Relaxed surfaces of CdAgGaTe3 (I-42d)

Miller indices refer to the conventional cell with roughly a = 6.4 Å, c = 37.5 Å. A slab's termination, or an adsorbate's site, needn't be the most stable one. Unless it was free, the lattice is the bulk crystal's, which may come from another functional.

A (110) slab (12 Ag, 12 Cd, 12 Ga and 36 Te atoms), relaxed in r2SCAN:
72
Lattice="9.0855 0 0 -4.5428 18.7077 0 0 0 25.9901" pbc="T T F"
Te -0.08 11.002 6.746
Te 4.759 4.604 6.804
Te -0.192 16.948 7.118
Te 4.64 17.095 7.079
Te 0.002 4.801 7.384
Te 4.506 11.088 7.41
Ga 6.808 3.625 7.896
Cd 2.049 9.798 7.915
Ag 2.278 15.972 7.931
Ag 2.512 3.651 8.013
Cd -2.145 9.725 7.989
Ga -2.374 15.874 7.959
Ag 4.53 5.818 9.274
Ag 0.007 12.12 9.269
Cd -0.009 18.598 9.376
Te 6.793 1.604 9.509
Cd 4.528 18.607 9.456
Ga 0.07 6.154 9.637
Te 2.282 7.595 9.594
Ga 4.493 12.496 9.612
Te -2.297 13.867 9.588
Te 6.867 7.515 9.699
Te 2.242 13.886 9.723
Te 2.281 1.57 9.798
Te 0.074 4.624 11.826
Te 4.568 10.969 11.783
Te 4.42 16.926 11.784
Te 0.13 17.008 11.756
Ag 6.798 3.127 11.873
Te 4.439 4.626 11.862
Cd 2.293 9.273 11.919
Te -0.034 10.933 11.859
Ga 2.239 15.419 11.892
Ag -2.231 15.527 11.85
Ga 2.262 3.099 11.956
Cd 6.792 9.233 11.953
Ga -0.009 12.453 14.034
Cd 4.521 18.587 14.037
Te 2.238 1.579 14.131
Ga 4.51 6.065 14.098
Ag 0.04 6.173 14.14
Ag 4.526 12.481 14.117
Te 2.167 13.98 14.128
Cd 0.021 18.627 14.071
Te 6.839 1.616 14.207
Te 6.692 7.572 14.207
Te 2.401 7.655 14.234
Te -2.197 13.977 14.164
Te 0.01 10.923 16.192
Te 4.513 4.532 16.267
Te 4.596 16.869 16.291
Ga 6.764 3.142 16.378
Te -0.025 4.513 16.402
Ga -2.202 15.508 16.353
Te 0.011 16.949 16.396
Cd 6.8 9.253 16.534
Te 4.522 10.958 16.481
Cd 2.262 9.244 16.614
Ag 2.278 2.766 16.721
Ag 2.259 15.172 16.716
Cd 0.127 0.371 18.001
Ga -0.103 6.521 18.031
Ag 0.241 13.005 17.977
Cd 4.32 0.445 18.075
Ag 4.55 6.618 18.059
Ga 4.537 12.979 18.094
Te 6.778 1.734 18.58
Te -2.27 14.155 18.606
Te 2.079 7.594 18.872
Te 6.912 7.742 18.911
Te 2.191 1.648 19.244
Te 2.488 13.958 19.186

A (105) slab (12 Ag, 12 Cd, 12 Ga and 36 Te atoms), relaxed in r2SCAN with the first 29 atoms held:
72
Lattice="6.4244 0 0 -3.2122 24.6564 0 0 0 28.6758" pbc="T T F"
Te -1.701 14.47 11.5
Te 4.888 9.841 11.727
Cd 3.212 12.102 11.676
Ag 3.212 7.635 12.074
Te 4.898 5.415 12.285
Ag 3.212 3.195 12.496
Te 4.888 0.988 12.844
Cd 0 23.384 12.895
Te 1.511 21.016 13.071
Ga 0 18.855 13.24
Te 1.606 16.749 13.443
Ag 0 14.477 13.715
Te 1.701 12.286 14.043
Cd 0 10.009 14.113
Te 1.536 7.625 14.309
Ga 0 5.48 14.459
Te 1.526 3.322 14.723
Ga 0 1.164 14.987
Te -1.676 23.676 15.137
Cd 3.212 21.291 15.332
Te -1.511 19.014 15.402
Ag 3.212 16.824 15.73
Te -1.606 14.552 16.002
Ga 3.212 12.446 16.205
Te 4.723 10.285 16.375
Te 4.888 5.657 16.601
Cd 3.212 7.917 16.551
Ag 3.212 3.45 16.949
Te 4.898 1.23 17.16
Te -1.056 9.489 7.151
Te 5.076 5.157 7.836
Te 4.813 0.517 8.106
Ag 3.312 10.786 8.073
Ag 3.706 7.561 8.184
Te 1.586 20.982 8.167
Cd 3.652 2.986 8.691
Te 2.085 16.552 8.945
Ga 0.425 23.05 8.985
Ga -0.077 9.628 9.534
Te 1.399 11.885 9.499
Ag 0.592 18.812 9.466
Cd 0.438 14.556 9.771
Te 1.545 7.53 9.86
Ga -0.04 5.404 10.055
Te 1.47 3.21 10.331
Cd 0.013 0.801 10.441
Ag 2.871 20.856 10.615
Te -1.609 23.092 10.573
Te -1.605 18.8 11.132
Ga 3.23 16.679 11.292
Ag -0.156 23.818 17.47
Te 1.583 21.54 17.635
Cd -0.039 19.222 17.831
Te 1.442 16.844 17.859
Ga -0.014 14.618 18.165
Te 1.607 12.528 18.329
Ag -0.317 10.46 18.82
Te 1.599 8.207 18.87
Cd 0.028 5.825 19.007
Te 1.463 3.419 19.13
Ga -2.816 21.683 19.205
Ga -0.084 1.234 19.416
Cd 3.659 16.985 19.503
Te -1.597 23.834 19.84
Ag 3.811 12.539 20.007
Te -1.681 19.549 20.135
Ga 3.639 8.253 20.45
Te -1.235 14.894 20.444
Cd 3.685 3.618 20.771
Te 4.806 6.12 21.326
Te 4.799 10.335 21.256
Te 4.852 1.271 21.479

A (106) slab (20 Ag, 20 Cd, 20 Ga and 60 Te atoms), relaxed in r2SCAN:
120
Lattice="6.4244 0 0 0 53.7192 0 0 0 23.6584" pbc="T T F"
Te 1.768 28.486 6.703
Te 1.632 42.106 6.672
Te 1.455 33.116 6.842
Te 1.56 46.743 7.021
Te 1.496 10.492 7.115
Te 1.666 37.33 7.084
Te 1.716 23.833 7.156
Te 1.506 14.668 7.336
Te 1.825 19.274 7.374
Te 1.397 50.879 7.35
Ag 0.496 39.792 7.543
Te 1.407 1.367 7.554
Te 1.942 5.926 7.606
Ag 0.517 26.248 7.67
Cd 0.407 30.605 7.669
Ga 0.351 35.18 7.774
Cd 0.392 44.286 7.753
Ag 0.435 21.575 7.92
Ga 0.341 12.502 8.109
Cd 0.344 17.098 8.124
Ag 0.51 8.229 8.217
Ga 0.418 48.643 8.256
Ga 0.271 52.964 8.393
Cd 0.312 3.916 8.45
Te 4.623 39.575 9.091
Cd 2.937 41.856 9.096
Cd 2.966 28.197 9.19
Ag 2.928 32.726 9.179
Te 4.634 35.107 9.214
Ga 3.214 37.354 9.213
Ga 3.056 23.778 9.322
Te 4.667 25.942 9.268
Te 4.626 21.607 9.49
Te 4.726 30.611 9.469
Te 4.66 44.155 9.536
Ag 2.851 46.337 9.458
Ag 2.777 10.286 9.56
Ga 3.104 19.441 9.628
Te 4.739 12.458 9.701
Cd 3.158 14.849 9.668
Ag 2.906 50.637 9.714
Cd 3.103 1.51 9.838
Te 4.638 17.241 9.832
Te 4.767 48.491 9.791
Ga 3.107 6.091 9.937
Te 4.717 8.164 9.86
Te 4.694 52.852 9.967
Te 4.594 3.827 10.157
Cd 6.337 39.573 11.307
Ag 0.01 35.043 11.358
Te 1.641 37.33 11.375
Cd 6.268 26.073 11.543
Ag 6.41 21.632 11.635
Te 1.627 23.889 11.597
Te 1.421 28.466 11.633
Ga 6.242 30.546 11.619
Te 1.483 32.696 11.602
Te 1.441 41.974 11.569
Ga 6.216 44.046 11.644
Te 1.597 19.345 11.829
Te 1.357 46.205 11.829
Ga 6.242 8.144 12.04
Te 1.421 10.224 12.025
Ag 6.41 17.058 12.023
Ga 6.216 48.363 12.014
Te 1.483 5.994 12.056
Cd 6.268 12.617 12.115
Te 1.627 14.801 12.061
Te 1.441 50.435 12.089
Te 1.641 1.36 12.283
Ag 0.01 3.647 12.3
Cd 6.337 52.837 12.352
Te 4.594 34.863 13.502
Ga 3.107 32.599 13.721
Te 4.694 39.557 13.692
Te 4.638 21.449 13.827
Te 4.717 30.526 13.798
Cd 3.103 37.18 13.82
Ag 2.906 41.772 13.944
Te 4.767 43.918 13.868
Ga 3.104 19.249 14.03
Cd 3.158 23.841 13.99
Te 4.739 26.232 13.958
Ag 2.777 28.404 14.099
Te 4.66 48.254 14.122
Te 4.726 8.079 14.189
Te 4.626 17.083 14.169
Ag 2.851 46.072 14.201
Ga 3.056 14.912 14.336
Ga 3.214 1.336 14.445
Te 4.634 3.583 14.445
Te 4.667 12.748 14.391
Ag 2.928 5.964 14.48
Cd 2.966 10.493 14.468
Cd 2.937 50.553 14.563
Te 4.623 52.834 14.567
Cd 0.312 34.774 15.208
Ga 0.271 39.446 15.265
Ag 0.51 30.462 15.442
Ga 0.418 43.766 15.403
Cd 0.344 21.592 15.534
Ga 0.341 26.188 15.549
Ag 0.435 17.115 15.739
Ga 0.351 3.51 15.884
Cd 0.392 48.123 15.905
Cd 0.407 8.085 15.989
Ag 0.517 12.442 15.988
Te 1.942 32.764 16.052
Te 1.407 37.324 16.104
Ag 0.496 52.617 16.115
Te 1.825 19.416 16.284
Te 1.506 24.022 16.322
Te 1.397 41.53 16.308
Te 1.716 14.857 16.503
Te 1.496 28.198 16.543
Te 1.666 1.36 16.574
Te 1.56 45.666 16.638
Te 1.455 5.574 16.817
Te 1.768 10.204 16.955
Te 1.632 50.303 16.987

A (106) slab (20 Ag, 20 Cd, 20 Ga and 60 Te atoms), relaxed in r2SCAN:
120
Lattice="6.4244 0 0 0 53.7192 0 0 0 23.6584" pbc="T T F"
Te 1.645 42.085 6.714
Te 1.759 28.492 6.785
Te 1.453 33.119 6.913
Te 1.488 10.513 7.04
Te 1.59 46.724 7.007
Te 1.703 23.863 7.212
Te 1.67 37.326 7.157
Te 1.491 14.697 7.285
Te 1.414 50.874 7.288
Te 1.809 19.315 7.374
Te 1.411 1.36 7.485
Te 1.938 5.927 7.532
Ag 0.495 39.789 7.607
Ag 0.487 26.267 7.747
Cd 0.402 30.618 7.748
Cd 0.418 44.285 7.775
Ga 0.352 35.183 7.853
Ga 0.334 12.518 8.045
Ag 0.412 21.603 7.952
Ag 0.52 8.238 8.141
Cd 0.336 17.122 8.096
Ga 0.484 48.636 8.266
Ga 0.275 52.952 8.317
Cd 0.316 3.905 8.375
Cd 2.951 41.857 9.139
Te 4.631 39.57 9.164
Te 4.651 25.956 9.349
Cd 2.959 28.222 9.273
Ag 2.922 32.734 9.253
Te 4.634 35.107 9.288
Ga 3.215 37.357 9.289
Ga 3.04 23.797 9.382
Ag 2.774 10.277 9.481
Te 4.611 21.624 9.527
Ag 2.863 46.328 9.455
Te 4.725 12.465 9.626
Cd 3.15 14.857 9.613
Ga 3.09 19.456 9.629
Te 4.724 30.62 9.551
Te 4.681 44.149 9.554
Ag 2.901 50.595 9.661
Cd 3.116 1.492 9.766
Te 4.717 8.16 9.779
Te 4.623 17.253 9.8
Te 4.791 48.479 9.757
Ga 3.109 6.082 9.859
Te 4.699 52.831 9.892
Te 4.595 3.821 10.082
Ag 0.011 35.049 11.429
Cd 6.343 39.584 11.383
Te 1.644 37.334 11.451
Cd 6.258 26.083 11.622
Te 1.453 41.981 11.61
Ag 6.396 21.633 11.672
Te 1.612 23.891 11.655
Te 1.413 28.469 11.714
Ga 6.24 30.556 11.702
Te 1.482 32.699 11.68
Ga 6.223 44.052 11.672
Te 1.584 19.345 11.829
Te 1.375 46.205 11.829
Te 1.413 10.221 11.945
Te 1.482 5.991 11.979
Ga 6.24 8.134 11.956
Cd 6.258 12.607 12.036
Te 1.612 14.799 12.003
Ag 6.396 17.057 11.987
Ga 6.223 48.357 11.987
Te 1.453 50.428 12.048
Te 1.644 1.356 12.207
Ag 0.011 3.641 12.23
Cd 6.343 52.825 12.275
Te 4.595 34.869 13.577
Ga 3.109 32.608 13.8
Te 4.699 39.579 13.766
Te 4.623 21.437 13.859
Te 4.717 30.53 13.88
Cd 3.116 37.198 13.892
Te 4.791 43.93 13.902
Ga 3.09 19.234 14.03
Cd 3.15 23.833 14.046
Te 4.725 26.225 14.032
Ag 2.901 41.814 13.998
Te 4.724 8.07 14.107
Te 4.611 17.066 14.132
Te 4.681 48.26 14.104
Ag 2.774 28.413 14.177
Ag 2.863 46.081 14.203
Te 4.651 12.734 14.31
Ga 3.04 14.893 14.276
Ga 3.215 1.333 14.369
Te 4.634 3.583 14.37
Ag 2.922 5.956 14.405
Cd 2.959 10.468 14.385
Cd 2.951 50.552 14.519
Te 4.631 52.839 14.495
Cd 0.316 34.785 15.284
Ga 0.275 39.457 15.341
Ga 0.484 43.773 15.392
Ag 0.52 30.452 15.518
Cd 0.336 21.568 15.562
Ga 0.334 26.172 15.614
Ag 0.412 17.087 15.706
Ga 0.352 3.507 15.805
Cd 0.402 8.072 15.91
Ag 0.487 12.423 15.911
Cd 0.418 48.124 15.884
Te 1.938 32.763 16.126
Ag 0.495 52.62 16.052
Te 1.411 37.33 16.173
Te 1.809 19.375 16.285
Te 1.703 14.827 16.446
Te 1.491 23.993 16.374
Te 1.414 41.535 16.37
Te 1.67 1.365 16.501
Te 1.488 28.177 16.618
Te 1.453 5.571 16.745
Te 1.59 45.685 16.652
Te 1.759 10.198 16.873
Te 1.645 50.324 16.945

A (001) slab (4 Ag, 4 Cd, 4 Ga and 12 Te atoms), relaxed in r2SCAN with the first 14 atoms held:
24
Lattice="6.4244 0 0 0 6.4244 0 0 0 33.1077" pbc="T T F"
Te 4.818 1.686 11.877
Te 1.606 4.738 11.877
Ga 0 3.212 13.343
Ag 3.212 0 13.424
Te 1.511 1.676 14.872
Te 4.914 4.749 14.872
Cd 0 0 16.554
Cd 3.212 3.212 16.554
Te 4.749 1.511 18.236
Te 1.676 4.914 18.236
Ag 0 3.212 19.684
Ga 3.212 0 19.765
Te 1.686 1.606 21.231
Te 4.738 4.818 21.231
Te 2.012 1.486 8.795
Te 4.412 4.938 8.795
Cd 0 3.212 8.909
Ag 0 0 10.19
Ga 3.212 3.212 10.409
Ga 3.212 3.212 22.693
Ag 0 0 22.898
Te 4.444 1.508 24.326
Te 1.98 4.917 24.326
Cd 0 3.212 24.479
